Relaxed structures: I4/mmm NbGa3(001) on R-3c LaAlO3(01-12)

2 cells of NbGa3(001) on 1 of LaAlO3(01-12), with [1-10] along [01-1-1]; the film is strained by +0.1% and −0.1% in the plane and +0.0% along its normal. The learned potential PET-MAD placed the film on the substrate, for up to three pairs of terminations. DFT then relaxed up to 6 Å on each side of the interface, with the rest of the substrate held and the rest of the film rigid, and the same atoms of each slab alone.

The interface (10 Al, 18 Ga, 10 La, 6 Nb and 30 O atoms), relaxed in r2SCAN+rVV10:
74
Lattice="5.3394 0 0 0 5.3496 0 0 0 46.08" pbc="T T F"
O 5.307 0.325 6.931
La 5.307 2.429 7.204
O 1.272 3.896 8.724
O 3.967 3.921 8.714
Al 5.299 5.266 8.724
O 1.316 1.389 8.965
O 3.975 1.41 8.967
Al 2.634 2.71 9.048
La 2.624 0.03 10.664
O 5.309 5.194 10.695
La 5.296 2.684 10.789
O 2.642 2.849 10.817
O 3.899 1.262 12.537
O 1.229 1.413 12.537
Al 5.309 0 12.643
Al 2.639 2.675 12.643
O 4.049 3.937 12.749
O 1.38 4.087 12.749
La 2.644 0 14.533
O 5.314 0.15 14.533
O 2.644 2.524 14.533
La 5.314 2.675 14.533
O 1.239 3.937 16.316
O 3.909 4.087 16.316
Al 5.319 0 16.422
Al 2.649 2.675 16.422
O 1.39 1.262 16.528
O 4.06 1.413 16.528
La 2.654 0 18.312
La 5.324 2.675 18.312
O 2.654 2.825 18.312
O 5.324 5.199 18.312
O 3.919 1.262 20.095
O 1.249 1.413 20.095
Al 2.66 2.681 20.177
Al 5.328 5.345 20.205
O 4.068 3.941 20.29
O 1.398 4.092 20.306
O 2.661 2.556 22.037
La -0.001 2.668 22.032
O 5.324 0.108 22.127
La 2.669 5.339 22.186
Al 2.665 2.657 23.827
O 1.312 3.956 23.919
O 4 3.968 23.925
O 1.327 1.387 24.037
O 4.017 1.404 24.035
Al 5.333 0.016 24.061
La 5.336 2.693 25.584
O 5.333 5.29 26.018
Ga 2.659 5.319 27.746
Nb 5.328 5.327 27.984
Nb 2.657 2.643 28.398
Ga 5.326 2.647 28.492
Ga 1.343 1.293 30.449
Ga 3.97 1.294 30.449
Ga 1.343 4.011 30.445
Ga 3.97 4.011 30.445
Ga 2.657 2.652 32.617
Nb 5.326 2.652 32.639
Nb 2.656 5.327 32.629
Ga 5.326 5.326 32.608
Ga 1.32 1.316 34.832
Ga 3.993 1.315 34.83
Ga 1.323 3.99 34.83
Ga 3.99 3.991 34.832
Nb 2.654 2.651 36.931
Nb 5.324 5.326 36.931
Ga 5.325 2.653 37.089
Ga 2.655 5.328 37.089
Ga 1.32 1.314 39.248
Ga 3.99 3.988 39.248
Ga 3.988 1.319 39.261
Ga 1.318 3.994 39.261

The strained slab of I4/mmm NbGa3(001) alone (18 Ga and 6 Nb atoms), relaxed in r2SCAN+rVV10:
24
Lattice="5.3394 0 0 0 5.3496 0 0 0 25.6" pbc="T T F"
Ga 5.32 2.66 7.135
Ga 2.651 5.335 7.13
Nb 2.65 2.66 7.606
Nb 5.32 5.335 7.606
Ga 1.315 1.324 9.651
Ga 3.985 1.323 9.652
Ga 1.317 3.999 9.652
Ga 3.986 3.998 9.652
Ga 2.65 2.66 11.801
Ga 5.32 5.335 11.801
Nb 5.32 2.66 11.916
Nb 2.65 5.335 11.915
Ga 1.314 1.324 14.086
Ga 3.987 1.323 14.084
Ga 1.317 3.998 14.084
Ga 3.984 3.999 14.086
Nb 2.648 2.659 16.184
Nb 5.318 5.334 16.184
Ga 5.319 2.661 16.342
Ga 2.649 5.336 16.342
Ga 1.314 1.321 18.501
Ga 3.981 1.327 18.514
Ga 1.312 4.002 18.514
Ga 3.984 3.996 18.501

The interface (10 Al, 18 Ga, 10 La, 6 Nb and 30 O atoms), relaxed in r2SCAN+rVV10:
74
Lattice="5.3394 0 0 0 5.3496 0 0 0 46.08" pbc="T T F"
O 5.307 0.325 6.777
La 5.307 2.429 7.049
O 1.272 3.896 8.57
O 3.967 3.921 8.56
Al 5.299 5.266 8.569
O 1.316 1.389 8.811
O 3.975 1.41 8.813
Al 2.634 2.71 8.894
La 2.624 0.03 10.509
O 5.309 5.194 10.541
La 5.296 2.684 10.634
O 2.642 2.849 10.662
O 3.899 1.262 12.382
O 1.229 1.413 12.382
Al 5.309 0 12.489
Al 2.639 2.675 12.489
O 4.049 3.937 12.595
O 1.38 4.087 12.595
La 2.644 0 14.378
O 5.314 0.15 14.378
O 2.644 2.524 14.378
La 5.314 2.675 14.378
O 1.239 3.937 16.162
O 3.909 4.087 16.162
Al 5.319 0 16.268
Al 2.649 2.675 16.268
O 1.39 1.262 16.374
O 4.06 1.413 16.374
La 2.654 0 18.157
La 5.324 2.675 18.157
O 2.654 2.825 18.157
O 5.324 5.199 18.157
O 3.919 1.262 19.941
O 1.249 1.413 19.941
Al 2.66 2.68 20.024
O 4.068 3.942 20.141
Al 5.328 5.346 20.055
O 1.399 4.093 20.157
O 2.662 2.547 21.884
La 0 2.668 21.885
O 5.323 0.116 21.981
La 2.669 5.338 22.035
Al 2.665 2.657 23.668
O 1.315 3.953 23.766
O 3.996 3.967 23.769
Al 5.334 0.02 23.937
O 1.329 1.397 23.898
O 4.017 1.414 23.901
La 5.335 2.707 25.432
O 5.331 5.239 25.848
Ga 5.328 5.305 27.736
Ga 2.652 2.615 27.826
Ga 2.649 5.289 28.137
Ga 5.324 2.61 28.36
Nb 3.995 1.222 30.195
Nb 1.304 3.999 30.198
Ga 1.346 1.312 30.268
Ga 3.952 3.91 30.254
Ga 2.65 2.612 32.428
Ga 5.319 2.611 32.428
Ga 2.651 5.286 32.432
Ga 5.32 5.285 32.425
Nb 1.315 1.274 34.553
Nb 3.985 3.948 34.553
Ga 3.985 1.274 34.692
Ga 1.315 3.949 34.692
Ga 2.653 2.614 36.801
Ga 5.322 2.612 36.803
Ga 2.652 5.287 36.803
Ga 5.323 5.289 36.801
Nb 3.987 1.274 38.834
Nb 1.317 3.949 38.834
Ga 1.32 1.269 39.315
Ga 3.99 3.944 39.315

The strained slab of I4/mmm NbGa3(001) alone (18 Ga and 6 Nb atoms), relaxed in r2SCAN+rVV10:
24
Lattice="5.3394 0 0 0 5.3496 0 0 0 25.6" pbc="T T F"
Ga 5.31 2.621 7.146
Ga 2.636 5.288 7.144
Ga 5.307 5.293 7.145
Ga 2.638 2.616 7.159
Ga 1.301 1.278 9.293
Ga 3.974 3.956 9.294
Nb 3.971 1.281 9.448
Nb 1.303 3.953 9.453
Ga 2.637 2.617 11.609
Ga 5.307 2.618 11.608
Ga 2.637 5.292 11.608
Ga 5.307 5.293 11.608
Nb 1.302 1.279 13.762
Nb 3.972 3.954 13.762
Ga 3.971 1.28 13.901
Ga 1.302 3.954 13.901
Ga 2.64 2.62 16.01
Ga 5.309 2.618 16.012
Ga 2.639 5.293 16.012
Ga 5.31 5.295 16.01
Nb 3.974 1.279 18.043
Nb 1.304 3.954 18.043
Ga 1.307 1.275 18.523
Ga 3.976 3.95 18.523
